Relaxed point defects in AlO2Zn2N (P63mc)

Each is one defect in a periodic cell, named by the atoms that it adds and removes. Nearby atoms may have rearranged, and its site needn't be the most stable one. Unless it was free, the lattice is the bulk crystal's, which may come from another functional.

One interstitial O atom (Al18N18O37Zn36, charge -2), relaxed in r2SCAN:
109
Lattice="9.4781 0 0 4.7391 8.2083 0 0 0 15.5815" pbc="T T T"
Al 3.17 1.828 0.004
Al 6.312 1.829 0.004
Al 4.74 4.552 0.004
Al 7.905 4.562 0.031
Al 11.054 4.562 0.029
Al 9.478 7.29 0.03
Al 9.479 1.677 0.132
Al 6.194 7.368 0.133
Al 12.762 7.367 0.131
O 4.737 8.204 0.971
O 3.148 1.817 1.847
O 6.334 1.815 1.847
O 4.739 4.582 1.848
O 7.889 4.552 1.862
O 11.067 4.551 1.86
O 9.477 7.307 1.861
O 9.478 2.077 1.989
O 6.543 7.169 1.987
O 12.41 7.168 1.989
Zn 1.491 0.859 2.527
Zn 7.99 0.856 2.525
Zn 4.737 6.498 2.522
Zn 4.74 0.916 2.589
Zn 3.166 3.646 2.589
Zn 6.311 3.645 2.588
Zn 9.478 3.789 2.718
Zn 8.023 6.309 2.719
Zn 10.929 6.307 2.718
O 1.581 0.913 4.508
O 4.742 0.913 4.533
O 7.906 0.91 4.508
O 6.318 3.649 4.533
O 3.162 3.651 4.533
O 4.741 6.395 4.505
O 9.479 3.683 4.637
O 7.929 6.367 4.637
O 11.029 6.367 4.636
Zn 3.151 1.82 5.293
Zn 6.338 1.817 5.292
Zn 9.483 1.814 5.29
Zn 4.742 4.584 5.291
Zn 6.313 7.306 5.291
Zn 12.648 7.303 5.289
Zn 7.873 4.545 5.37
Zn 11.087 4.545 5.37
Zn 9.48 7.329 5.37
N 3.161 1.824 7.302
N 6.317 1.824 7.301
N 9.478 1.823 7.306
N 4.739 4.558 7.301
N 7.895 4.557 7.348
N 11.06 4.557 7.348
N 6.319 7.295 7.306
N 9.477 7.298 7.349
N 12.637 7.295 7.306
Al 1.582 0.913 7.786
Al 4.741 0.915 7.8
Al 7.9 0.913 7.786
Al 3.163 3.648 7.8
Al 6.318 3.648 7.8
Al 9.479 3.646 7.812
Al 4.741 6.385 7.786
Al 7.898 6.386 7.811
Al 11.061 6.386 7.811
O 1.586 0.916 9.608
O 4.743 0.911 9.619
O 7.899 0.917 9.608
O 3.16 3.653 9.619
O 6.326 3.653 9.619
O 9.483 3.656 9.634
O 4.743 6.383 9.608
O 7.907 6.384 9.633
O 11.059 6.385 9.633
Zn 3.167 1.829 10.394
Zn 6.32 1.831 10.394
Zn 9.484 1.827 10.392
Zn 4.745 4.559 10.394
Zn 7.904 4.564 10.437
Zn 11.064 4.565 10.436
Zn 6.324 7.3 10.392
Zn 9.484 7.3 10.435
Zn 12.644 7.301 10.392
O 3.179 1.833 12.288
O 6.293 1.836 12.288
O 9.477 1.825 12.286
O 4.739 4.527 12.287
O 7.902 4.561 12.338
O 11.054 4.561 12.337
O 6.32 7.292 12.286
O 9.478 7.289 12.336
O 12.635 7.293 12.285
Zn 1.587 0.913 13.1
Zn 4.735 0.909 13.137
Zn 7.883 0.916 13.096
Zn 3.157 3.642 13.138
Zn 6.316 3.644 13.141
Zn 4.736 6.364 13.094
Zn 9.477 3.616 13.178
Zn 7.871 6.396 13.178
Zn 11.081 6.396 13.178
N 1.668 0.962 15.017
N 7.814 0.964 15.013
N 4.742 6.285 15.01
N 4.743 0.915 15.116
N 3.165 3.648 15.117
N 6.319 3.649 15.12
N 9.482 3.618 15.142
N 7.876 6.4 15.141
N 11.086 6.401 15.142

One interstitial O atom (Al18N18O37Zn36, charge -1, atomic moments summing to 0.8 μB), loosely relaxed in r2SCAN:
109
Lattice="9.4781 0 0 4.7391 8.2083 0 0 0 15.5815" pbc="T T T"
Al 9.478 1.615 0.049
Al 3.187 1.849 0.002
Al 7.919 4.533 0.031
Al 11.046 4.536 0.033
Al 4.742 4.556 0.036
Al 9.483 7.297 0.04
Al 6.337 7.356 0.105
Al 12.625 7.366 0.103
O 4.746 7.987 0.744
O 3.175 1.847 1.843
O 6.313 1.846 1.839
O 9.487 1.823 1.914
O 7.924 4.509 1.864
O 11.045 4.515 1.865
O 4.744 4.624 1.853
O 9.483 7.296 1.866
O 6.561 7.21 1.977
O 12.41 7.214 1.98
Zn 4.748 6.518 2.545
Zn 1.617 0.861 2.605
Zn 4.747 0.907 2.6
Zn 7.879 0.868 2.604
Zn 9.486 3.597 2.645
Zn 3.181 3.67 2.606
Zn 6.307 3.666 2.606
Zn 8.023 6.279 2.717
Zn 10.943 6.284 2.719
O 1.598 0.913 4.544
O 4.743 0.917 4.533
O 7.895 0.919 4.545
O 3.169 3.661 4.535
O 6.315 3.658 4.536
O 4.746 6.411 4.505
O 9.488 3.644 4.569
O 7.936 6.359 4.627
O 11.035 6.366 4.629
Zn 3.17 1.84 5.32
Zn 6.322 1.834 5.322
Zn 9.49 1.811 5.321
Zn 4.743 4.599 5.312
Zn 6.332 7.291 5.316
Zn 12.645 7.298 5.315
Zn 7.902 4.531 5.36
Zn 11.071 4.539 5.365
Zn 9.484 7.33 5.376
N 3.159 1.831 7.316
N 6.312 1.831 7.318
N 9.476 1.825 7.318
N 4.736 4.568 7.312
N 7.898 4.558 7.339
N 11.054 4.558 7.342
N 6.319 7.297 7.318
N 9.475 7.303 7.35
N 12.632 7.299 7.317
Al 1.582 0.916 7.797
Al 4.737 0.919 7.812
Al 7.896 0.917 7.797
Al 9.477 3.648 7.821
Al 3.16 3.656 7.808
Al 6.317 3.658 7.806
Al 4.738 6.394 7.799
Al 7.899 6.385 7.816
Al 11.056 6.387 7.816
O 1.585 0.924 9.62
O 4.737 0.917 9.631
O 7.893 0.927 9.619
O 3.157 3.668 9.631
O 6.321 3.674 9.629
O 9.478 3.661 9.644
O 4.738 6.401 9.623
O 7.907 6.386 9.64
O 11.049 6.387 9.64
Zn 3.163 1.842 10.395
Zn 6.314 1.848 10.386
Zn 9.481 1.832 10.394
Zn 4.739 4.577 10.397
Zn 7.905 4.572 10.445
Zn 11.056 4.572 10.442
Zn 6.328 7.308 10.388
Zn 9.48 7.31 10.439
Zn 12.63 7.31 10.387
O 9.475 1.822 12.296
O 3.183 1.863 12.293
O 6.275 1.866 12.285
O 4.73 4.595 12.308
O 11.042 4.567 12.348
O 6.336 7.311 12.292
O 9.469 7.302 12.345
O 12.598 7.311 12.289
O 7.903 4.565 12.351
Zn 4.724 6.441 13.04
Zn 1.605 0.937 13.083
Zn 4.733 0.923 13.128
Zn 7.856 0.94 13.072
Zn 3.158 3.667 13.128
Zn 6.301 3.667 13.126
Zn 9.474 3.613 13.176
Zn 7.878 6.396 13.17
Zn 11.052 6.394 13.171
N 1.704 0.959 15.013
N 7.781 0.964 15.002
N 4.742 6.318 14.985
N 4.742 0.918 15.115
N 9.486 3.577 15.146
N 3.179 3.673 15.116
N 6.308 3.675 15.114
N 7.909 6.373 15.139
N 11.061 6.374 15.141
Al 6.297 1.85 15.577

One interstitial N atom (Al18N19O36Zn36, charge +1, atomic moments summing to 1.5 μB), loosely relaxed in r2SCAN:
109
Lattice="9.4781 0 0 4.7391 8.2083 0 0 0 15.5815" pbc="T T T"
Al 6.093 1.96 0.031
Al 4.751 4.555 0.05
Al 7.916 4.552 0.044
Al 11.069 4.556 0.042
Al 6.365 7.269 0.046
Al 9.5 7.291 0.04
Al 3.172 1.821 0.051
Al 9.719 1.883 0.163
Al 12.711 7.064 0.158
O 6.368 1.798 1.798
O 3.199 1.814 1.874
O 9.564 1.832 1.941
O 4.767 4.531 1.873
O 7.92 4.534 1.865
O 11.074 4.551 1.863
O 12.675 7.219 1.936
O 6.344 7.281 1.869
O 9.514 7.293 1.862
Zn 7.948 0.882 2.627
Zn 7.933 6.366 2.635
Zn 1.655 0.87 2.698
Zn 4.781 0.897 2.657
Zn 3.172 3.639 2.655
Zn 6.353 3.619 2.658
Zn 9.501 3.667 2.689
Zn 4.811 6.337 2.697
Zn 11.052 6.354 2.685
O 7.921 0.9 4.542
O 7.922 6.373 4.545
O 1.61 0.895 4.594
O 4.771 0.904 4.561
O 3.181 3.638 4.561
O 6.344 3.627 4.562
O 9.501 3.639 4.587
O 4.769 6.369 4.593
O 11.079 6.369 4.584
Zn 3.192 1.82 5.365
Zn 6.353 1.806 5.371
Zn 9.499 1.809 5.366
Zn 4.762 4.539 5.366
Zn 11.088 4.544 5.376
Zn 7.92 4.559 5.363
Zn 6.355 7.277 5.376
Zn 9.495 7.284 5.361
Zn 12.662 7.29 5.365
N 3.169 1.819 7.342
N 4.745 4.55 7.343
N 7.915 4.556 7.341
N 9.487 7.281 7.34
N 6.326 1.818 7.36
N 9.49 1.813 7.355
N 11.072 4.549 7.352
N 6.337 7.284 7.352
N 12.65 7.288 7.355
Al 1.599 0.9 7.827
Al 4.738 0.895 7.815
Al 7.912 0.905 7.833
Al 3.171 3.641 7.839
Al 9.493 3.645 7.828
Al 6.333 3.659 7.815
Al 4.76 6.374 7.825
Al 7.914 6.376 7.845
Al 11.067 6.373 7.826
O 4.713 0.879 9.636
O 6.335 3.694 9.636
O 1.608 0.89 9.654
O 7.91 0.911 9.67
O 3.174 3.641 9.668
O 9.496 3.658 9.657
O 4.776 6.373 9.652
O 7.924 6.373 9.674
O 11.06 6.366 9.655
Zn 6.275 1.856 10.276
Zn 3.171 1.819 10.432
Zn 9.53 1.833 10.365
Zn 4.751 4.558 10.433
Zn 7.922 4.553 10.44
Zn 11.078 4.552 10.445
Zn 6.348 7.283 10.437
Zn 9.5 7.286 10.441
Zn 12.66 7.255 10.351
O 6.179 1.907 12.195
O 9.502 1.825 12.302
O 12.644 7.267 12.29
O 3.122 1.831 12.351
O 7.906 4.54 12.365
O 4.71 4.582 12.351
O 11.047 4.561 12.37
O 6.331 7.286 12.363
O 9.497 7.299 12.365
Zn 7.808 0.956 12.617
Zn 1.569 0.897 13.139
Zn 4.707 0.926 13.105
Zn 3.152 3.646 13.137
Zn 9.48 3.623 13.142
Zn 6.291 3.668 13.105
Zn 4.74 6.395 13.13
Zn 7.914 6.371 13.137
Zn 11.075 6.387 13.137
N 7.439 1.181 14.545
N 1.653 0.885 15.135
N 4.694 0.899 15.109
N 3.174 3.647 15.144
N 9.498 3.624 15.146
N 6.314 3.704 15.111
N 4.8 6.339 15.127
N 7.941 6.366 15.133
N 11.096 6.385 15.142
N 8.298 0.688 15.368

One interstitial N atom (Al18N19O36Zn36, charge +3), loosely relaxed in r2SCAN:
109
Lattice="9.4781 0 0 4.7391 8.2083 0 0 0 15.5815" pbc="T T T"
Al 3.168 1.834 0.025
Al 6.309 1.835 0.024
Al 4.737 4.562 0.035
Al 7.88 4.573 0.015
Al 11.075 4.573 0.015
Al 6.317 7.29 0.026
Al 9.478 7.301 0.036
Al 12.638 7.291 0.025
Al 9.477 1.827 0.057
O 7.848 4.588 1.842
O 11.103 4.588 1.842
O 3.181 1.842 1.856
O 6.293 1.842 1.855
O 9.476 1.827 1.918
O 4.734 4.559 1.863
O 6.311 7.271 1.856
O 9.476 7.301 1.868
O 12.641 7.272 1.855
Zn 9.475 3.742 2.446
Zn 1.64 0.877 2.525
Zn 7.833 0.877 2.525
Zn 4.736 0.912 2.621
Zn 3.168 3.653 2.621
Zn 6.301 3.654 2.617
Zn 4.736 6.369 2.616
Zn 7.898 6.394 2.613
Zn 11.053 6.393 2.614
O 9.477 3.803 4.408
O 1.602 0.913 4.502
O 7.88 0.916 4.503
O 7.895 6.429 4.549
O 4.742 0.93 4.558
Zn 9.481 1.925 4.585
O 3.15 3.647 4.558
O 6.324 3.649 4.555
O 4.737 6.388 4.557
O 11.065 6.428 4.55
Zn 3.167 1.832 5.308
Zn 6.317 1.835 5.31
Zn 4.738 4.56 5.32
Zn 7.881 4.603 5.26
Zn 11.074 4.603 5.269
Zn 6.306 7.31 5.291
Zn 9.481 7.319 5.312
Zn 12.651 7.312 5.301
N 9.483 2.326 6.732
N 3.158 1.809 7.322
N 6.317 1.805 7.324
N 4.736 4.529 7.327
N 7.861 4.568 7.284
N 11.083 4.566 7.291
N 6.317 7.243 7.31
N 12.638 7.247 7.316
N 9.479 7.283 7.329
N 9.475 1.391 7.435
Al 4.738 0.907 7.815
Al 3.17 3.634 7.828
Al 6.301 3.63 7.828
Al 4.737 6.331 7.833
Al 7.906 6.377 7.811
Al 11.061 6.373 7.808
Al 9.474 4.049 7.924
Al 1.892 0.692 7.982
Al 7.591 0.693 7.986
O 4.743 0.902 9.631
O 3.149 3.624 9.638
O 6.332 3.627 9.637
O 9.476 3.609 9.617
O 4.744 6.377 9.643
O 7.9 6.364 9.624
O 11.066 6.359 9.623
O 1.591 0.882 9.694
O 7.893 0.885 9.699
Zn 4.74 4.538 10.426
Zn 9.487 7.282 10.433
Zn 3.201 1.833 10.489
Zn 6.285 1.836 10.489
Zn 9.483 1.806 10.489
Zn 7.872 4.548 10.471
Zn 11.087 4.545 10.47
Zn 6.318 7.222 10.503
Zn 12.646 7.222 10.5
O 4.735 4.554 12.324
O 9.476 7.292 12.327
O 3.156 1.815 12.372
O 6.316 1.817 12.372
O 9.475 1.824 12.372
O 7.9 4.556 12.356
O 11.048 4.555 12.356
O 6.316 7.292 12.382
O 12.636 7.29 12.379
Zn 1.576 0.909 13.178
Zn 4.737 0.89 13.164
Zn 7.895 0.907 13.176
Zn 9.474 3.648 13.176
Zn 3.165 3.651 13.152
Zn 6.305 3.652 13.153
Zn 4.737 6.359 13.167
Zn 7.912 6.386 13.159
Zn 11.04 6.386 13.159
N 4.74 0.913 15.133
N 3.165 3.653 15.121
N 6.314 3.655 15.122
N 4.74 6.384 15.134
N 7.902 6.394 15.128
N 11.056 6.394 15.128
N 1.578 0.919 15.161
N 7.901 0.919 15.159
N 9.479 3.656 15.163

One interstitial N atom (Al18N19O36Zn36, charge -1), loosely relaxed in r2SCAN:
109
Lattice="9.4781 0 0 4.7391 8.2083 0 0 0 15.5815" pbc="T T T"
Al 3.171 1.829 0.027
Al 7.908 4.564 0.021
O 6.311 1.841 1.811
O 9.518 1.834 1.811
O 4.752 4.541 1.811
O 11.064 4.543 1.821
O 7.906 4.562 1.846
O 6.35 7.323 1.81
O 9.469 7.307 1.821
O 12.642 7.296 1.808
O 3.164 1.825 1.85
Zn 7.916 0.941 2.519
Zn 4.776 6.38 2.518
Zn 11.045 6.374 2.54
Zn 4.752 0.915 2.617
Zn 6.325 3.649 2.633
Zn 9.484 3.64 2.63
Zn 3.171 3.655 2.616
Zn 7.897 6.391 2.631
Zn 1.585 0.912 2.651
O 7.906 0.992 4.405
O 4.812 6.35 4.405
O 4.748 0.904 4.532
O 6.32 3.648 4.541
O 9.479 3.638 4.541
O 3.158 3.658 4.532
O 10.999 6.349 4.453
O 7.891 6.388 4.541
O 1.58 0.911 4.561
Zn 12.61 7.28 5.007
Zn 3.172 1.83 5.34
Zn 6.354 1.807 5.325
Zn 4.743 4.598 5.324
Zn 7.904 4.563 5.338
Zn 11.05 4.56 5.343
Zn 9.474 7.288 5.344
Zn 9.451 1.798 5.378
Zn 6.282 7.285 5.378
N 13.184 7.613 6.759
N 6.352 1.815 7.31
N 3.207 1.852 7.331
N 11.038 4.542 7.325
N 4.755 4.591 7.31
N 7.906 4.565 7.335
N 9.457 7.285 7.326
N 9.54 1.877 7.359
N 6.394 7.318 7.357
Al 1.623 0.934 7.816
Al 4.78 0.904 7.808
Al 7.958 0.896 7.805
Al 6.325 3.647 7.799
Al 9.479 3.646 7.835
Al 3.177 3.689 7.807
Al 4.754 6.442 7.806
Al 7.899 6.388 7.836
Al 10.884 6.281 7.979
N 12.418 7.166 8.021
O 4.78 0.913 9.641
O 6.323 3.65 9.628
O 3.182 3.683 9.64
O 1.639 0.946 9.656
O 7.97 1.048 9.671
O 9.492 3.665 9.661
O 4.893 6.379 9.672
O 7.921 6.385 9.662
O 10.895 6.288 9.803
Zn 12.641 7.298 10.179
Zn 6.364 1.834 10.401
Zn 3.223 1.86 10.387
Zn 9.544 1.851 10.437
Zn 4.772 4.594 10.401
Zn 7.902 4.56 10.39
Zn 6.376 7.339 10.437
Zn 11.074 4.497 10.487
Zn 9.432 7.34 10.486
O 12.639 7.296 12.198
O 3.185 1.837 12.311
O 6.328 1.834 12.329
O 4.753 4.562 12.329
O 7.908 4.563 12.315
O 9.503 1.832 12.359
O 11.072 4.543 12.395
O 6.339 7.312 12.36
O 9.471 7.313 12.394
Zn 1.613 0.93 13.114
Zn 4.752 0.935 13.123
Zn 7.907 0.877 13.065
Zn 3.189 3.643 13.123
Zn 6.335 3.656 13.107
Zn 9.466 3.652 13.126
Zn 4.714 6.407 13.065
Zn 7.897 6.368 13.125
Zn 11.095 6.404 13.082
N 1.601 0.923 15.099
N 4.749 0.923 15.107
N 7.913 0.917 15.081
N 3.174 3.649 15.108
N 6.336 3.657 15.095
N 9.484 3.657 15.109
N 4.752 6.392 15.081
N 7.91 6.383 15.109
N 11.069 6.39 15.093
Al 6.327 1.833 15.574
Al 9.497 1.83 15.573
Al 4.752 4.56 15.573
Al 11.067 4.559 15.578
Al 6.335 7.307 15.573
Al 9.483 7.302 15.579
Al 12.646 7.299 15.567

One interstitial N atom (Al18N19O36Zn36, charge -3), relaxed in r2SCAN:
109
Lattice="9.4781 0 0 4.7391 8.2083 0 0 0 15.5815" pbc="T T T"
Al 6.263 1.839 0.047
Al 4.698 4.593 0.006
Al 7.865 4.618 0.048
Al 11.035 4.588 0.004
Al 9.453 7.321 0.002
Al 12.61 7.315 0.004
O 3.161 1.999 1.659
O 6.169 7.219 1.657
O 9.424 1.86 1.816
O 4.693 4.592 1.822
O 11.035 4.584 1.822
O 9.519 7.282 1.781
O 12.609 7.31 1.822
O 6.233 1.829 1.854
O 7.855 4.653 1.857
Zn 1.505 0.961 2.53
Zn 7.803 0.932 2.608
Zn 3.127 3.651 2.639
Zn 6.286 3.67 2.601
Zn 9.414 3.723 2.606
Zn 4.725 6.416 2.636
Zn 11.019 6.408 2.646
Zn 4.449 0.854 2.766
Zn 7.805 6.661 2.764
N 2.741 0.241 3.694
O 7.987 0.887 4.512
O 3.232 3.588 4.549
O 6.37 3.63 4.531
O 9.548 3.595 4.509
O 4.835 6.367 4.548
O 5.093 0.86 4.647
O 8.142 6.119 4.648
O 11.198 6.31 4.552
Zn 3.207 1.62 5.168
Zn 6.524 7.374 5.165
Zn 4.791 4.541 5.326
Zn 11.118 4.48 5.326
Zn 9.565 7.262 5.318
Zn 12.742 7.293 5.329
Zn 6.47 1.858 5.416
Zn 7.956 4.431 5.419
Zn 9.296 1.937 5.505
O 1.408 1.027 5.727
N 4.775 4.545 7.332
N 11.086 4.536 7.337
N 12.677 7.292 7.338
N 3.267 1.832 7.375
N 6.356 1.82 7.397
N 7.926 4.541 7.4
N 6.368 7.211 7.378
N 9.532 7.273 7.353
Al 1.585 0.921 7.526
N 9.377 1.888 7.562
Al 4.774 0.9 7.807
Al 3.205 3.615 7.79
Al 6.349 3.64 7.846
Al 4.797 6.373 7.793
Al 7.933 6.377 7.804
Al 11.104 6.365 7.798
Al 7.895 0.897 7.903
Al 9.497 3.671 7.903
O 1.592 0.923 9.544
O 3.188 3.667 9.637
O 4.747 6.364 9.64
O 11.1 6.37 9.634
O 4.79 0.891 9.66
O 7.869 0.869 9.727
O 6.345 3.645 9.676
O 9.507 3.714 9.727
O 7.951 6.371 9.656
Zn 3.155 1.799 10.284
Zn 9.514 1.815 10.304
Zn 6.349 7.338 10.276
Zn 6.322 1.829 10.44
Zn 4.763 4.554 10.389
Zn 7.904 4.58 10.439
Zn 11.115 4.568 10.413
Zn 9.521 7.282 10.382
Zn 12.669 7.26 10.415
O 3.141 1.839 12.238
O 6.301 7.313 12.232
O 9.445 1.85 12.266
O 4.742 4.562 12.301
O 11.033 4.583 12.322
O 9.473 7.305 12.299
O 12.61 7.313 12.325
O 6.305 1.855 12.352
O 7.868 4.568 12.351
Zn 1.55 0.93 13.037
Zn 4.706 0.925 13.07
Zn 7.889 0.932 13.111
Zn 3.146 3.656 13.055
Zn 9.456 3.654 13.11
Zn 4.729 6.395 13.053
Zn 7.872 6.414 13.071
Zn 11.036 6.399 13.116
Zn 6.295 3.665 13.159
N 1.543 0.946 15.023
N 4.712 0.933 15.038
N 3.13 3.704 15.016
N 4.686 6.399 15.014
N 7.878 6.418 15.04
N 7.863 0.942 15.1
N 6.292 3.677 15.132
N 9.443 3.683 15.1
N 11.036 6.408 15.08
Al 3.137 1.875 15.503
Al 6.27 7.305 15.502
Al 9.446 1.852 15.58

One interstitial N atom (Al18N19O36Zn36, charge +2, atomic moments summing to 0.7 μB), loosely relaxed in r2SCAN:
109
Lattice="9.4781 0 0 4.7391 8.2083 0 0 0 15.5815" pbc="T T T"
Al 3.177 1.809 0.036
Al 7.929 4.547 0.048
Al 4.739 4.558 0.044
Al 11.072 4.552 0.04
Al 9.491 7.275 0.05
Al 6.033 1.982 0.083
Al 6.374 7.27 0.051
Al 9.774 1.913 0.161
Al 12.679 7.005 0.185
O 6.364 1.79 1.809
O 3.189 1.805 1.855
O 9.526 1.809 1.91
O 4.762 4.537 1.86
O 7.918 4.526 1.862
O 11.074 4.546 1.858
O 12.666 7.24 1.933
O 6.338 7.279 1.866
O 9.509 7.281 1.865
Zn 1.645 0.866 2.704
Zn 4.755 0.878 2.673
Zn 7.927 0.882 2.677
Zn 3.172 3.628 2.662
Zn 6.347 3.633 2.673
Zn 9.498 3.661 2.693
Zn 4.808 6.34 2.715
Zn 11.043 6.345 2.71
Zn 7.923 6.356 2.652
O 1.606 0.897 4.591
O 4.77 0.901 4.566
O 7.921 0.9 4.57
O 3.184 3.636 4.561
O 6.343 3.626 4.566
O 9.503 3.634 4.583
O 4.767 6.37 4.6
O 7.923 6.37 4.554
O 11.081 6.37 4.597
Zn 3.19 1.819 5.373
Zn 6.347 1.809 5.383
Zn 9.503 1.81 5.38
Zn 4.763 4.538 5.377
Zn 11.091 4.541 5.381
Zn 7.923 4.553 5.372
Zn 6.356 7.278 5.383
Zn 9.495 7.282 5.376
Zn 12.664 7.285 5.383
N 3.167 1.818 7.348
N 7.911 4.554 7.347
N 6.332 1.817 7.373
N 9.49 1.818 7.367
N 11.076 4.549 7.356
N 4.746 4.556 7.351
N 6.34 7.283 7.356
N 9.488 7.286 7.35
N 12.648 7.288 7.37
Al 1.598 0.899 7.826
Al 4.74 0.9 7.818
Al 7.917 0.904 7.845
Al 3.175 3.64 7.839
Al 6.33 3.658 7.819
Al 9.494 3.653 7.827
Al 4.761 6.379 7.83
Al 7.918 6.374 7.844
Al 11.064 6.372 7.831
O 4.713 0.88 9.644
O 6.334 3.698 9.645
O 1.614 0.888 9.655
O 7.909 0.911 9.697
O 3.174 3.643 9.67
O 9.494 3.67 9.658
O 4.775 6.376 9.66
O 7.922 6.375 9.674
O 11.058 6.369 9.663
Zn 9.546 1.846 10.328
Zn 6.263 1.863 10.259
Zn 12.657 7.242 10.348
Zn 3.17 1.823 10.42
Zn 4.747 4.561 10.423
Zn 7.92 4.561 10.434
Zn 11.079 4.553 10.433
Zn 6.35 7.283 10.426
Zn 9.494 7.285 10.433
O 6.196 1.896 12.212
O 3.135 1.83 12.348
O 9.512 1.832 12.291
O 12.64 7.286 12.313
O 7.905 4.537 12.366
O 4.716 4.582 12.352
O 11.058 4.564 12.364
O 6.329 7.283 12.359
O 9.493 7.297 12.365
Zn 7.827 0.971 12.49
Zn 1.581 0.893 13.11
Zn 4.706 0.914 13.096
Zn 3.156 3.645 13.121
Zn 9.489 3.639 13.12
Zn 6.293 3.674 13.093
Zn 4.744 6.395 13.114
Zn 7.912 6.37 13.129
Zn 11.064 6.381 13.123
N 7.548 1.279 14.536
N 1.651 0.879 15.115
N 4.716 0.885 15.103
N 3.176 3.637 15.133
N 9.508 3.624 15.13
N 6.319 3.692 15.106
N 4.79 6.362 15.122
N 7.935 6.356 15.13
N 11.083 6.377 15.133
N 8.287 0.68 15.3

One interstitial N atom (Al18N19O36Zn36, charge -2, atomic moments summing to 0.8 μB), relaxed in r2SCAN:
109
Lattice="9.4781 0 0 4.7391 8.2083 0 0 0 15.5815" pbc="T T T"
Al 6.256 1.846 0.041
Al 4.692 4.596 0.005
Al 7.856 4.62 0.042
Al 11.025 4.595 0.006
Al 9.431 7.333 0.024
Al 12.599 7.321 0.005
O 3.141 1.955 1.692
O 6.2 7.256 1.692
O 9.392 1.878 1.806
O 4.693 4.592 1.824
O 11.025 4.595 1.827
O 9.446 7.323 1.83
O 12.595 7.315 1.827
O 6.215 1.831 1.857
O 7.846 4.662 1.858
Zn 1.453 0.99 2.505
Zn 7.792 0.935 2.602
Zn 3.12 3.662 2.616
Zn 6.285 3.673 2.601
Zn 9.408 3.733 2.6
Zn 4.711 6.418 2.614
Zn 10.996 6.424 2.633
Zn 4.478 0.91 2.763
Zn 7.774 6.623 2.764
N 2.638 0.312 3.748
O 7.986 0.879 4.504
O 3.236 3.596 4.53
O 6.378 3.627 4.529
O 9.556 3.599 4.502
O 11.18 6.318 4.542
O 4.83 6.36 4.528
O 5.054 0.862 4.628
O 8.109 6.157 4.635
Zn 3.264 1.689 5.232
Zn 6.497 7.284 5.237
Zn 4.797 4.539 5.326
Zn 11.126 4.488 5.325
Zn 9.575 7.256 5.334
Zn 12.737 7.282 5.325
Zn 6.466 1.846 5.399
Zn 7.967 4.439 5.401
Zn 9.322 1.92 5.458
O 1.455 0.988 5.646
N 4.789 4.538 7.327
N 11.099 4.53 7.328
N 12.689 7.285 7.33
N 3.281 1.829 7.353
N 6.37 1.81 7.379
N 7.943 4.533 7.381
N 6.379 7.196 7.359
N 9.542 7.266 7.35
Al 1.614 0.9 7.521
N 9.42 1.864 7.485
Al 4.791 0.892 7.814
Al 3.217 3.617 7.796
Al 6.364 3.631 7.838
Al 4.8 6.362 7.801
Al 7.949 6.363 7.816
Al 11.117 6.358 7.804
Al 7.92 0.892 7.878
Al 9.514 3.653 7.877
O 1.618 0.908 9.524
O 3.197 3.654 9.637
O 4.764 6.366 9.642
O 11.107 6.367 9.636
O 4.798 0.889 9.657
O 7.904 0.875 9.7
O 6.353 3.635 9.665
O 9.522 3.684 9.698
O 7.956 6.361 9.658
Zn 3.168 1.793 10.313
Zn 9.549 1.802 10.317
Zn 6.364 7.332 10.31
Zn 6.346 1.817 10.432
Zn 4.774 4.549 10.392
Zn 7.923 4.556 10.429
Zn 11.117 4.559 10.415
Zn 9.526 7.28 10.391
Zn 12.678 7.266 10.417
O 3.139 1.84 12.259
O 9.446 1.849 12.267
O 6.3 1.852 12.345
O 4.735 4.566 12.307
O 7.868 4.569 12.343
O 11.032 4.586 12.327
O 6.299 7.313 12.257
O 9.467 7.307 12.309
O 12.606 7.312 12.329
Zn 1.548 0.933 13.046
Zn 4.708 0.925 13.085
Zn 7.882 0.933 13.107
Zn 3.142 3.661 13.068
Zn 6.295 3.664 13.149
Zn 9.452 3.658 13.106
Zn 4.723 6.396 13.067
Zn 7.873 6.409 13.084
Zn 11.029 6.403 13.126
N 1.531 0.952 15.037
N 3.121 3.702 15.038
N 4.683 6.409 15.038
N 4.701 0.938 15.058
N 7.851 0.945 15.1
N 6.284 3.681 15.13
N 9.436 3.692 15.1
N 7.867 6.424 15.057
N 11.014 6.421 15.103
Al 3.125 1.873 15.515
Al 6.267 7.316 15.515
Al 9.429 1.862 15.564
